Relaxed structures from a DFT study of Pd15P2 (R-3)

They can include metastable forms and reference structures, such as a clean host or a free molecule. Learned potentials proposed many of the starting structures, and made any amorphous part.

A crystal (Pd15P2), relaxed in rev-vdW-DF2:
{"group": "R-3", "cell": {"a": 7.177, "c": 17.169}, "sites": [["P", "6c", 0, 0, 0.2847], ["Pd", "3b", 0, 0, 0.5], ["Pd", "6c", 0, 0, 0.0795], ["Pd", "18f", 0.0215, 0.7619, 0.2041], ["Pd", "18f", 0.0511, 0.2657, 0.6305]]}
